Relaxed structures from a DFT study of these cases:
- the C-C pair (interstitial C) in CuAl2 (I4/mcm); θ phase structure, 96-site supercell
- interstitial C in CuAl2 (I4/mcm); θ phase structure, 96-site supercell

They can include metastable forms, forms that only their symmetry keeps from distorting, and reference structures, such as a clean host or a free molecule. Many lattices were held, and may come from another functional. Learned potentials proposed many of the starting structures, and made any amorphous part.

A supercell with C in place of Al (63 Al, 1 C and 32 Cu atoms), relaxed in r2SCAN:
96
Lattice="0 -11.9845 0 11.9845 0 0 -5.9923 -5.9923 9.5887" pbc="T T T"
Al 9.944 -11.061 0
Al 3.946 -11.035 0
Al 0.959 -9.971 0
Al 6.949 -9.95 0
Al 10.999 -8.116 0
Al 5.031 -8.031 0
Al 2.041 -6.971 0
Al 9.563 -5.417 0
Al 3.92 -5.037 0
Al 1.067 -4.069 0
Al 6.864 -3.982 0
C 10.994 -3.987 0
Al 5.01 -2.037 0
Al 10.912 -1.93 0
Al 8.01 -0.955 0
Al 2.047 -0.949 0
Cu 0.005 -12.025 1.209
Cu 5.978 -11.99 1.204
Cu 8.985 -9.052 1.192
Cu 2.991 -9.002 1.204
Cu -0.007 -6.085 1.198
Cu 5.928 -5.996 1.192
Cu 2.956 -2.991 1.209
Cu 8.895 -3.004 1.198
Al 6.973 -8.008 2.303
Al -0.943 -3.939 2.29
Al 3.939 -12.954 2.411
Al 9.939 -12.967 2.431
Al 8.03 -11.07 2.411
Al 2.026 -11.041 2.411
Al -0.962 -9.978 2.404
Al 5.037 -9.944 2.404
Al 0.95 -8.08 2.424
Al 3.91 -6.951 2.411
Al 9.913 -6.991 2.387
Al 7.99 -5.068 2.387
Al 2.014 -5.041 2.431
Al 5.003 -3.958 2.404
Al 6.901 -2.046 2.424
Al 0.944 -2.052 2.467
Cu -0.004 -11.99 3.624
Cu 5.968 -11.981 3.617
Cu 3 -9.012 3.617
Cu 8.976 -9.004 3.572
Cu -0.038 -5.992 3.574
Cu 5.977 -6.005 3.572
Cu 2.99 -3 3.624
Cu 8.989 -3.034 3.574
Al -0.957 -14.039 4.81
Al 5.036 -14.041 4.8
Al 8.015 -12.958 4.794
Al 2.031 -12.95 4.811
Al 3.93 -11.051 4.835
Al -2.061 -11.05 4.794
Al 0.939 -9.944 4.8
Al 6.934 -9.945 4.779
Al -0.956 -8.049 4.789
Al 5.035 -8.046 4.779
Al 2.023 -6.966 4.794
Al 8.023 -6.957 4.778
Al -2.063 -5.059 4.754
Al 3.931 -5.057 4.794
Al 0.942 -3.953 4.81
Al 6.931 -3.952 4.789
Cu -2.992 -15.005 5.972
Cu 2.984 -14.996 6.017
Cu -0.016 -11.997 6.017
Cu 5.954 -11.984 6.014
Cu -3.002 -8.993 5.965
Cu 2.996 -9.026 6.014
Cu -0.024 -5.988 5.972
Cu 5.988 -5.998 5.965
Al 6.937 -8.044 7.122
Al 5.03 -15.97 7.185
Al -0.955 -15.936 7.184
Al 6.943 -14.072 7.165
Al 3.921 -12.983 7.202
Al -2.082 -12.943 7.178
Al 1.998 -11.06 7.202
Al -3.978 -11.034 7.157
Al -0.989 -9.95 7.185
Al 0.909 -8.038 7.165
Al -2.053 -6.962 7.177
Al 3.947 -6.975 7.157
Al 2.038 -5.078 7.178
Al -3.966 -5.049 7.177
Al 0.98 -14 7.285
Al 5.049 -9.931 7.298
Cu -3.002 -14.995 8.384
Cu 2.993 -15.044 8.397
Cu 5.985 -12.078 8.39
Cu -0.064 -11.988 8.397
Cu -3.037 -8.984 8.38
Cu 2.903 -8.996 8.39
Cu -0.014 -5.998 8.384
Cu 5.997 -6.033 8.38

A supercell with C in place of Al (63 Al, 1 C and 32 Cu atoms), relaxed in r2SCAN:
96
Lattice="0 -11.9845 0 11.9845 0 0 -5.9923 -5.9923 9.5887" pbc="T T T"
Al 11.099 -8.108 0.047
Al 8.435 -6.546 0.019
Al 0.932 -3.992 0.025
Al 6.872 -3.881 0.047
Al 10.988 -2.064 0.025
Al 2.017 -0.979 0.001
Cu -0.015 -12.012 1.198
Cu 5.988 -11.975 1.185
Cu 3.005 -8.992 1.185
Cu 8.986 -8.905 1.173
Cu 0.048 -6.032 1.234
Cu 6.076 -5.995 1.173
Cu 2.968 -3.011 1.198
Cu 8.949 -2.948 1.234
Al -0.987 -3.983 2.344
Al 3.957 -12.952 2.39
Al 9.917 -12.908 2.425
Al 2.029 -11.024 2.39
Al 8.033 -10.986 2.383
Al -0.968 -9.947 2.389
Al 5.051 -9.929 2.38
Al 0.966 -8.05 2.417
Al 6.952 -8.029 2.376
Al 3.994 -6.948 2.383
Al 9.973 -6.924 2.446
Al 2.073 -5.064 2.425
Al 8.056 -5.008 2.446
Al 5.034 -3.964 2.389
Al 0.934 -2.062 2.422
Al 6.93 -2.031 2.417
Cu 0 -11.978 3.594
Cu 6.003 -11.972 3.571
Cu 3.008 -8.977 3.571
Cu 8.993 -8.969 3.589
Cu 0.017 -5.983 3.616
Cu 6.012 -5.988 3.589
Cu 3.002 -2.996 3.594
Cu 8.998 -2.98 3.616
Al 5.068 -14.04 4.748
Al 3.966 -11.014 4.742
Al 0.941 -9.913 4.748
Al -0.951 -14.021 4.802
Al 2.054 -12.927 4.753
Al 8.042 -12.925 4.791
Al -2.048 -11.02 4.787
Al 6.94 -9.937 4.775
Al -0.958 -8.034 4.814
Al 5.043 -8.041 4.775
Al 2.055 -6.939 4.791
Al 8.042 -6.939 4.788
Al -2.022 -5.018 4.815
Al 3.96 -5.044 4.787
Al 6.947 -3.954 4.814
Al 0.959 -3.947 4.802
Cu -2.995 -14.975 6.004
Cu 2.996 -14.978 5.993
Cu 0.002 -11.985 5.993
Cu 6.002 -11.989 5.971
Cu -3.025 -8.987 5.996
Cu 2.992 -8.979 5.971
Cu 0.006 -5.991 6.004
Cu 5.994 -6.021 5.996
Al 3.992 -12.986 7.093
Al 1.995 -10.988 7.093
Al 5.043 -15.956 7.195
Al -0.956 -15.937 7.208
Al 0.947 -14.034 7.228
Al 6.925 -14.025 7.187
Al -2.056 -12.917 7.205
Al -4.004 -11.039 7.198
Al -0.975 -9.938 7.195
Al 0.955 -8.056 7.187
Al 6.856 -8.125 7.189
Al -2.047 -6.956 7.193
Al 3.941 -7 7.198
Al 2.063 -5.052 7.205
Al -3.959 -5.043 7.193
Al 4.882 -10.098 7.293
C 3.561 -11.42 8.332
Cu -3.009 -14.978 8.387
Cu 3.001 -14.941 8.391
Cu 0.039 -11.979 8.391
Cu 5.894 -12.023 8.439
Cu 2.957 -9.086 8.439
Cu -3.038 -9.004 8.388
Cu 0.002 -6.005 8.387
Cu 5.976 -6.034 8.388
Al -2.046 -17.027 9.572
Al 3.942 -17.013 9.584
Al -5.018 -15.99 9.584
Al 0.963 -15.931 9.57
Al -0.951 -14.018 9.57
Al -3.954 -12.942 9.585
Al -2.032 -11.039 9.584
Al -1.009 -8.014 9.584
Al 2.039 -6.95 9.585

A supercell with C in place of Al (63 Al, 1 C and 32 Cu atoms), relaxed in r2SCAN:
96
Lattice="0 -11.9845 0 11.9845 0 0 -5.9923 -5.9923 9.5887" pbc="T T T"
Al 3.98 -11.022 0
Al 9.966 -10.996 0
Al 0.98 -9.953 0
Al 6.934 -9.953 0
Al 11.037 -8.091 0
Al 5.039 -8.045 0
Al 8.007 -6.969 0
Al 2.097 -6.946 0
Al 3.962 -5.011 0
Al 0.901 -3.984 0
Al 6.895 -3.929 0
C 10.833 -3.781 0
Al 4.998 -2.031 0
Al 10.908 -1.785 0
Al 2.064 -0.911 0
Al 8.048 -0.921 0
Cu 0.027 -11.974 1.221
Cu 6.004 -12 1.205
Cu 3.012 -8.994 1.206
Cu 8.973 -8.982 1.199
Cu 0.044 -6.114 1.193
Cu 5.992 -5.998 1.194
Cu 2.934 -2.983 1.196
Cu 8.959 -3.01 1.174
Al -0.998 -4.024 2.157
Al 3.954 -12.94 2.406
Al 9.936 -12.913 2.444
Al 2.051 -11.021 2.42
Al 8.034 -11.03 2.411
Al 5.04 -9.963 2.399
Al -0.961 -9.943 2.408
Al 0.98 -8.078 2.439
Al 6.931 -8.046 2.42
Al 9.943 -6.952 2.398
Al 3.942 -6.939 2.405
Al 2.019 -5.026 2.394
Al 8.032 -5.046 2.402
Al 5.028 -3.937 2.386
Al 6.957 -2.041 2.408
Al 0.91 -2.062 2.479
Cu 0.011 -11.964 3.624
Cu 5.991 -11.982 3.617
Cu 3.024 -8.994 3.621
Cu 8.998 -8.981 3.594
Cu -0.005 -5.978 3.571
Cu 5.995 -5.974 3.579
Cu 3.001 -2.986 3.598
Cu 9.031 -3.006 3.566
Al -0.931 -14.023 4.803
Al 5.048 -14.024 4.796
Al 2.061 -12.917 4.816
Al 8.037 -12.945 4.793
Al -2.051 -11.03 4.808
Al 3.966 -11.024 4.823
Al 0.969 -9.923 4.811
Al 6.959 -9.944 4.79
Al -0.945 -8.032 4.793
Al 5.061 -8.031 4.786
Al 2.045 -6.953 4.795
Al 8.053 -6.925 4.772
Al -2.027 -5.032 4.766
Al 3.941 -5.038 4.781
Al 0.966 -3.952 4.799
Al 6.961 -3.931 4.778
Cu -2.969 -14.986 5.968
Cu 3.006 -14.973 5.995
Cu 0.003 -11.966 6.009
Cu 5.987 -11.971 6.017
Cu -2.992 -8.978 5.99
Cu 3.038 -8.998 6.022
Cu -0.001 -5.99 5.972
Cu 6.003 -5.972 5.965
Al 6.972 -14.07 7.15
Al 6.902 -8.055 7.109
Al 3.944 -6.921 7.145
Al -0.953 -15.955 7.189
Al 5.031 -15.935 7.181
Al 0.939 -14.039 7.169
Al -2.05 -12.931 7.184
Al 3.95 -12.944 7.191
Al -3.973 -11.018 7.195
Al 2.04 -11.039 7.187
Al -0.964 -9.929 7.203
Al 0.965 -8.033 7.18
Al -2.038 -6.947 7.183
Al -3.941 -5.028 7.169
Al 2.042 -5.037 7.178
Al 4.994 -10.017 7.432
Cu -2.981 -14.986 8.383
Cu 2.98 -14.975 8.39
Cu 6.036 -12.106 8.396
Cu 0 -11.991 8.394
Cu -3.058 -8.976 8.393
Cu 2.967 -9.003 8.414
Cu 0.011 -6.007 8.384
Cu 6.02 -5.982 8.368

A supercell with C in place of Cu (64 Al, 1 C and 31 Cu atoms), relaxed in r2SCAN:
96
Lattice="0 -11.9845 0 11.9845 0 0 -5.9923 -5.9923 9.5887" pbc="T T T"
Al 9.93 -11.061 0
Al 3.958 -11.032 0.009
Al 0.953 -9.951 0.009
Al 6.937 -9.938 0.01
Al 5.039 -8.026 0.009
Al 11.04 -8.038 0.01
Al 2.034 -6.945 0.009
Al 8.046 -6.915 0
Al 3.946 -5.048 0.01
Al 9.921 -4.975 0.017
Al 0.923 -3.938 0
Al 7.01 -3.928 0.017
Al 5.069 -2.054 0
Al 10.967 -2.064 0.017
Al 8.056 -1.018 0.017
Al 2.046 -0.944 0.01
Cu -0.031 -12.016 1.199
Cu 6.023 -12.016 1.199
Cu 2.996 -8.988 1.199
Cu 8.988 -8.988 1.199
Cu -0.031 -5.961 1.199
Cu 6.023 -5.961 1.199
Cu 2.996 -2.996 1.199
C 8.988 -2.996 1.199
Al 9.921 -13.002 2.38
Al 3.946 -12.929 2.388
Al 8.046 -11.061 2.398
Al 2.034 -11.032 2.389
Al 5.039 -9.951 2.389
Al -0.944 -9.938 2.388
Al 0.953 -8.026 2.389
Al 6.937 -8.038 2.388
Al 3.958 -6.945 2.389
Al 9.93 -6.915 2.398
Al 2.046 -5.048 2.388
Al 8.056 -4.975 2.38
Al -1.018 -3.928 2.38
Al 5.069 -3.938 2.398
Al 0.923 -2.054 2.398
Al 7.01 -2.064 2.38
Cu -0.007 -11.976 3.599
Cu 5.984 -11.991 3.599
Cu 2.996 -8.988 3.596
Cu 8.988 -8.988 3.591
Cu 0.008 -5.986 3.599
Cu 5.999 -6.001 3.599
Cu 2.996 -2.996 3.591
Cu 8.988 -2.996 3.581
Al -0.955 -14.034 4.786
Al 5.041 -14.031 4.81
Al 2.04 -12.94 4.795
Al 8.041 -12.94 4.786
Al -2.047 -11.033 4.81
Al 3.942 -11.035 4.806
Al 0.949 -9.934 4.806
Al 6.948 -9.944 4.795
Al -0.956 -8.033 4.795
Al 5.043 -8.042 4.806
Al 2.05 -6.942 4.806
Al 8.039 -6.944 4.81
Al -2.049 -5.037 4.786
Al 3.952 -5.037 4.795
Al 0.952 -3.945 4.81
Al 6.947 -3.943 4.786
Cu -2.996 -14.981 5.995
Cu 2.996 -14.981 5.993
Cu 0.003 -11.987 5.993
Cu 5.995 -11.982 5.993
Cu -2.996 -8.988 5.993
Cu 2.996 -8.988 5.991
Cu -0.003 -5.995 5.993
Cu 5.99 -5.99 5.993
Al -0.949 -15.927 7.18
Al 5.037 -15.936 7.191
Al 0.956 -14.025 7.191
Al 6.942 -14.035 7.18
Al -2.05 -12.934 7.18
Al 3.945 -12.936 7.176
Al -3.952 -11.029 7.191
Al 2.049 -11.029 7.2
Al -0.952 -9.938 7.176
Al 5.037 -9.936 7.2
Al 0.955 -8.041 7.2
Al 6.944 -8.039 7.176
Al -2.04 -6.948 7.191
Al 3.943 -6.947 7.2
Al -3.942 -5.043 7.18
Al 2.047 -5.041 7.176
Cu -2.996 -14.981 8.39
Cu 2.996 -14.981 8.395
Cu -0.008 -11.978 8.387
Cu 5.986 -11.993 8.387
Cu -2.996 -8.988 8.395
Cu 2.996 -8.988 8.405
Cu 0.007 -5.984 8.387
Cu 6.001 -5.999 8.387

A supercell with C in place of Cu (64 Al, 1 C and 31 Cu atoms), relaxed in r2SCAN:
96
Lattice="0 -11.9845 0 11.9845 0 0 -5.9923 -5.9923 9.5887" pbc="T T T"
Al 3.928 -11.021 0.018
Al 0.963 -9.936 0.016
Al 5.007 -8.037 0.023
Al 11.03 -8.029 0.002
Al 2.051 -6.957 0.028
Al 8.008 -6.951 0.004
Al 9.936 -5.059 0.013
Al 3.95 -5.041 0.024
Al 0.907 -3.936 0.009
Al 2.047 -0.95 0.002
Al 10.979 -2.02 0.061
C 9.057 -1.795 0.79
Cu 0.037 -11.966 1.219
Cu 6.004 -11.992 1.182
Cu 2.995 -8.99 1.22
Cu 8.984 -8.984 1.204
Cu -0.001 -6.009 1.2
Cu 5.979 -6.015 1.217
Cu 3.012 -3.001 1.204
Al 7.371 -2.057 2.042
Al 9.955 -12.971 2.428
Al 3.948 -12.922 2.389
Al 2.055 -11.027 2.423
Al 8.017 -11 2.433
Al 5.03 -9.964 2.415
Al -0.95 -9.938 2.434
Al 0.965 -8.051 2.417
Al 6.939 -8.044 2.404
Al 3.946 -6.974 2.428
Al 9.946 -6.951 2.411
Al 2.036 -5.041 2.389
Al 8.039 -5.017 2.389
Al -0.978 -4.013 2.432
Al 5.159 -3.873 2.397
Al 0.935 -2.055 2.392
Cu -0.008 -11.989 3.61
Cu 6.008 -12.028 3.569
Cu 3.001 -9.008 3.639
Cu 8.984 -8.989 3.609
Cu 0.012 -6.018 3.601
Cu 5.983 -5.995 3.603
Cu 9.02 -3.068 3.599
Cu 3.016 -3.001 3.588
Al 8.034 -13.007 4.714
Al -0.973 -14.049 4.796
Al 5.05 -14.034 4.801
Al 2.055 -12.929 4.791
Al -2.068 -11.055 4.819
Al 3.962 -11.026 4.835
Al 0.963 -9.951 4.838
Al 6.931 -9.951 4.815
Al -0.953 -8.058 4.809
Al 5.044 -8.058 4.82
Al 2.03 -6.973 4.809
Al 8.023 -6.956 4.798
Al -2.052 -5.071 4.817
Al 3.941 -5.054 4.786
Al 0.924 -3.933 4.771
Al 6.951 -3.949 4.789
Cu -3.002 -14.993 6.01
Cu 2.998 -14.975 5.979
Cu 0 -12.001 5.994
Cu 6.013 -11.994 5.973
Cu -3.011 -9 5.999
Cu -0.017 -6 5.982
Cu 5.992 -5.993 5.995
Cu 2.994 -8.986 6.079
Al 5.072 -15.907 7.144
Al 3.948 -6.926 7.146
Al 2.01 -4.993 7.108
Al -0.967 -15.919 7.18
Al 0.948 -14.039 7.179
Al 6.955 -14.024 7.181
Al -2.061 -12.943 7.189
Al 3.95 -12.914 7.183
Al -3.949 -11.036 7.191
Al 2.045 -11.016 7.236
Al -0.98 -9.966 7.183
Al 5.01 -9.938 7.249
Al 0.913 -8.063 7.177
Al 6.927 -8.049 7.187
Al -2.085 -6.953 7.17
Al -3.969 -5.039 7.202
Cu -3.008 -14.987 8.403
Cu 2.997 -14.958 8.377
Cu -0.03 -12.022 8.387
Cu 6.009 -11.998 8.382
Cu -3.014 -8.99 8.399
Cu -0.09 -5.968 8.357
Cu 5.97 -6.016 8.398
Cu 2.938 -8.944 8.582
Al 2.001 -6.591 9.288
Al 4.108 -16.871 9.579
Al 0.927 -15.895 9.584
Al 0.903 -10.031 9.566
Al -0.941 -8.034 9.582

A supercell with interstitial C (64 Al, 1 C and 32 Cu atoms), relaxed in r2SCAN:
97
Lattice="0 -11.9845 0 11.9845 0 0 -5.9923 -5.9923 9.5887" pbc="T T T"
Al 3.949 -11.031 0.024
Al 6.952 -9.942 0.005
Al 5.038 -8.028 0.005
Al 8.032 -6.949 0.001
Al 9.945 -5.036 0.001
Al 0.954 -3.956 0.005
Al 11.024 -2.042 0.005
Al 2.043 -0.953 0.024
Al 0.93 -9.918 0.053
Al 5.062 -2.066 0.053
Cu -0.006 -11.989 1.208
Cu 5.998 -11.98 1.208
Cu 3 -8.982 1.208
Cu 8.992 -8.995 1.189
Cu 0.006 -5.996 1.189
Cu 5.986 -5.988 1.189
Cu 2.992 -3.002 1.208
Cu 8.984 -2.99 1.189
Al 6.922 -8.058 2.344
Al -0.93 -3.926 2.344
Al 3.953 -12.941 2.397
Al 9.934 -12.937 2.4
Al 2.04 -11.028 2.397
Al 8.043 -11.032 2.4
Al -0.954 -9.949 2.392
Al 5.037 -9.944 2.409
Al 0.96 -8.035 2.392
Al 3.949 -6.938 2.4
Al 9.941 -6.945 2.373
Al 2.043 -5.047 2.4
Al 8.035 -5.039 2.373
Al 5.032 -3.95 2.392
Al 0.955 -2.041 2.409
Al 6.946 -2.036 2.392
Cu 0.003 -11.994 3.596
Cu 5.989 -11.975 3.596
Cu 3.006 -8.991 3.596
Cu 8.999 -8.987 3.59
Cu -0.002 -6.003 3.59
Cu 5.994 -5.982 3.59
Cu 2.986 -2.993 3.596
Cu 8.978 -2.998 3.59
Al -0.884 -8.105 4.745
Al 7.942 -7.039 4.707
Al -1.95 -4.946 4.707
Al 6.876 -3.88 4.745
Al -0.953 -14.027 4.798
Al 4.997 -13.986 4.789
Al 2.049 -12.932 4.791
Al 8.028 -12.92 4.783
Al -2.035 -11.049 4.783
Al 3.943 -11.038 4.791
Al 0.995 -9.983 4.789
Al 6.945 -9.942 4.798
Al 5.038 -8.035 4.798
Al 2.061 -6.953 4.783
Al 3.932 -5.032 4.783
Al 0.954 -3.949 4.798
Cu 2.996 -14.979 5.993
Cu -2.996 -14.936 5.993
Cu 0.002 -11.985 5.993
Cu 5.991 -11.985 5.993
Cu -2.996 -9.033 5.993
Cu 2.996 -8.99 5.993
C -2.996 -5.992 5.993
Cu 0.045 -5.992 5.993
Cu 5.947 -5.992 5.993
Al -0.884 -15.864 7.24
Al 5.038 -15.934 7.188
Al 0.995 -13.986 7.197
Al 6.945 -14.027 7.188
Al -2.035 -12.92 7.203
Al 3.943 -12.932 7.195
Al -3.957 -11.049 7.203
Al 2.049 -11.038 7.195
Al 4.997 -9.983 7.197
Al -0.953 -9.942 7.188
Al 6.876 -8.105 7.24
Al 0.954 -8.035 7.188
Al 3.932 -6.953 7.203
Al 2.061 -5.032 7.203
Al -1.95 -7.039 7.278
Al -4.043 -4.946 7.278
Cu -2.986 -14.982 8.396
Cu 3.006 -14.978 8.39
Cu 0.003 -11.975 8.39
Cu 5.989 -11.994 8.39
Cu -3.006 -8.987 8.396
Cu 2.986 -8.991 8.39
Cu -0.002 -5.982 8.396
Cu 5.994 -6.003 8.396
Al 3.949 -17.031 9.586
Al 5.037 -14.025 9.577
Al -3.942 -12.937 9.586
Al -2.05 -11.032 9.586
Al 0.955 -9.944 9.577
Al 2.043 -6.938 9.586

A supercell with interstitial C and interstitial C (64 Al, 2 C and 32 Cu atoms), relaxed in r2SCAN:
98
Lattice="0 -11.9845 0 11.9845 0 0 -5.9923 -5.9923 9.5887" pbc="T T T"
Al 9.949 -11.043 0.006
Al 6.941 -9.938 0
Al 5.044 -8.039 0
Al 3.936 -5.043 0.003
Al 0.964 -3.966 0.005
Al 3.97 -11.01 0.091
Al 0.955 -9.915 0.078
Al 5.07 -2.047 0.097
Al 2.071 -0.933 0.053
Cu 0.015 -11.982 1.22
Cu 6.012 -11.95 1.235
Cu 3.029 -8.963 1.23
Cu 9.008 -9.021 1.166
Cu -0.011 -5.988 1.164
Cu 5.959 -5.974 1.159
Cu 3.003 -2.993 1.223
Cu 8.999 -2.988 1.16
Al 10.037 -7.06 2.279
Al 7.9 -4.882 2.254
Al -0.88 -3.872 2.309
Al 3.959 -12.926 2.415
Al 9.938 -12.912 2.385
Al 2.059 -11.014 2.41
Al 8.047 -11 2.405
Al -0.925 -9.936 2.388
Al 5.146 -9.83 2.41
Al 0.992 -8.03 2.389
Al 7.128 -7.863 2.403
Al 3.999 -6.931 2.412
Al 2.063 -5.058 2.389
Al 5.054 -3.934 2.392
Al 0.989 -2.018 2.414
Al 6.948 -1.999 2.393
C 8.463 -6.437 3.372
Cu 0.008 -11.993 3.598
Cu 5.993 -11.932 3.603
Cu 3.046 -8.973 3.602
Cu 9.047 -9.004 3.627
Cu 0.008 -6.01 3.555
Cu 6.039 -5.944 3.629
Cu 2.998 -3.009 3.601
Cu 8.97 -2.958 3.56
Al -2.155 -5.113 4.339
Al -0.975 -14.046 4.769
Al 4.962 -13.952 4.798
Al 2.034 -12.957 4.812
Al 8.017 -12.907 4.773
Al -2.025 -11.062 4.816
Al 3.958 -11.012 4.776
Al 1.031 -10.017 4.791
Al 6.968 -9.923 4.82
Al -0.822 -8.175 4.78
Al 5.058 -8.006 4.824
Al 2.049 -6.945 4.775
Al 3.943 -5.04 4.814
Al 0.935 -3.979 4.765
Al 6.815 -3.809 4.809
Al 8.147 -6.872 5.249
Cu -3.055 -14.965 5.961
Cu 2.947 -14.996 5.987
Cu -0.001 -12.037 5.986
Cu 5.985 -11.976 5.991
Cu -2.978 -9.027 6.028
Cu 2.994 -8.976 5.988
Cu -0.046 -6.041 5.96
Cu 5.985 -5.974 6.034
C -2.471 -5.548 6.217
Al -1.136 -16.106 7.186
Al 5 -15.939 7.2
Al 0.847 -14.139 7.179
Al 6.917 -14.033 7.2
Al -2.055 -12.969 7.184
Al 3.933 -12.955 7.179
Al -3.946 -11.057 7.204
Al 2.033 -11.043 7.174
Al -0.956 -9.985 7.196
Al 5.004 -9.967 7.174
Al 0.939 -8.051 7.196
Al 3.929 -6.926 7.199
Al 1.993 -5.054 7.177
Al 6.872 -8.112 7.279
Al -1.908 -7.102 7.334
Al -4.044 -4.924 7.31
Cu 2.963 -15.007 8.358
Cu -3.015 -14.948 8.422
Cu -0.02 -12.019 8.354
Cu 5.977 -11.987 8.368
Cu -3.007 -8.997 8.428
Cu 2.99 -8.992 8.365
Cu 0.033 -6.01 8.43
Cu 6.003 -5.996 8.425
Al 5.037 -14.054 9.511
Al 2.023 -12.959 9.498
Al 3.921 -11.051 9.536
Al 0.922 -9.938 9.492
Al -3.956 -12.926 9.583
Al 5.029 -8.019 9.584
Al 2.056 -6.941 9.585

A supercell with interstitial C and interstitial C (64 Al, 2 C and 32 Cu atoms), relaxed in r2SCAN:
98
Lattice="0 -11.9845 0 11.9845 0 0 -5.9923 -5.9923 9.5887" pbc="T T T"
Al 3.952 -11.028 0.01
Al 0.94 -9.929 0.031
Al 5.039 -8.04 0.016
Al 8.027 -6.956 0.011
Al 3.949 -5.027 0.004
Al 9.952 -5.031 0.011
Al 6.951 -3.954 0.005
Al 5.052 -2.056 0.016
Al 11.036 -2.043 0.016
Al 2.04 -0.956 0.01
Al 8.023 -0.953 0.004
Cu -0.001 -11.99 1.201
Cu 6 -11.982 1.192
Cu 3.002 -8.987 1.201
Cu 8.997 -8.986 1.187
Cu -0.002 -6.001 1.187
Cu 5.978 -5.99 1.198
Cu 2.994 -3.004 1.192
Cu 8.986 -2.982 1.198
Al -1.054 -10.035 2.315
Al 6.902 -8.056 2.342
Al 1.046 -7.935 2.315
Al -0.932 -3.906 2.342
Al 3.976 -12.964 2.364
Al 9.932 -12.93 2.406
Al 2.081 -11.07 2.359
Al 8.022 -11.025 2.405
Al 5.031 -9.955 2.394
Al 3.942 -6.935 2.406
Al 9.885 -6.889 2.351
Al 2.037 -5.026 2.405
Al 7.997 -5.001 2.387
Al 5.035 -3.937 2.379
Al 0.967 -2.035 2.394
Al 6.934 -2.039 2.379
Cu -0.013 -12.024 3.608
Cu 5.973 -11.972 3.586
C 0.174 -9.162 3.575
Cu 3.036 -8.976 3.608
Cu 8.955 -8.982 3.585
Cu -0.007 -5.959 3.585
Cu 5.985 -5.979 3.588
Cu 2.984 -2.976 3.586
Cu 8.975 -2.989 3.588
Al 7.947 -7.033 4.697
Al -1.956 -4.951 4.697
Al 6.877 -3.881 4.744
Al -0.964 -14.046 4.809
Al 5.003 -13.991 4.78
Al 7.967 -12.97 4.785
Al 2.04 -12.933 4.787
Al -2.111 -11.125 4.837
Al 3.945 -11.028 4.787
Al 6.939 -9.954 4.803
Al -0.928 -8.06 4.795
Al 5.058 -8.024 4.809
Al 2.137 -6.877 4.837
Al 3.981 -4.971 4.785
Al 0.966 -3.943 4.803
Al 1.132 -10.121 4.956
Cu 3.002 -14.965 5.991
Cu -2.996 -14.946 5.992
Cu -0.014 -12.003 6.018
Cu 5.976 -11.99 5.991
Cu -2.969 -9.046 5.98
Cu 3.015 -8.975 6.018
Cu 0.057 -6.019 5.98
Cu 5.958 -5.992 5.992
C -3.054 -5.935 5.99
Al -0.884 -15.88 7.222
Al 5.038 -15.941 7.191
Al 0.992 -13.998 7.205
Al 6.953 -14.026 7.191
Al -2.04 -12.929 7.217
Al 3.952 -12.94 7.194
Al -3.966 -11.04 7.191
Al 5.009 -9.981 7.205
Al -0.947 -9.949 7.211
Al 6.891 -8.104 7.222
Al 0.961 -8.041 7.211
Al 3.94 -6.949 7.217
Al 2.051 -5.022 7.191
Al 2.085 -11.073 7.301
Al -1.989 -7 7.253
Al -4.085 -4.904 7.278
Cu -2.971 -14.978 8.389
Cu 3.006 -14.979 8.385
Cu -0.002 -11.987 8.412
Cu 5.99 -11.995 8.385
Cu -3.007 -8.978 8.385
Cu 2.998 -8.986 8.412
Cu -0.01 -5.982 8.385
Cu 5.99 -6.017 8.389
Al 3.93 -17.056 9.532
Al -3.917 -12.919 9.532
Al 0.963 -15.933 9.586
Al 5.046 -14.034 9.569
Al -5.04 -9.951 9.586
